Relaxed structures from a DFT study of a free-standing (110) film of 3 cation layers cut from rock salt (Fm-3m) GaN; bare

They can include metastable forms, forms that only their symmetry keeps from distorting, and reference structures, such as a clean host or a free molecule. Many lattices were held, and may come from another functional. Learned potentials proposed many of the starting structures, and made any amorphous part.

A film (3 Ga and 3 N atoms), relaxed in r2SCAN+rVV10:
6
Lattice="2.9824 0 0 0 4.2178 0 0 0 16.9" pbc="T T F"
N 1.488 0.012 7.038
Ga 1.487 2.12 7.003
Ga 2.979 0.011 8.45
N 2.979 2.121 8.45
N 1.488 0.012 9.863
Ga 1.487 2.12 9.897
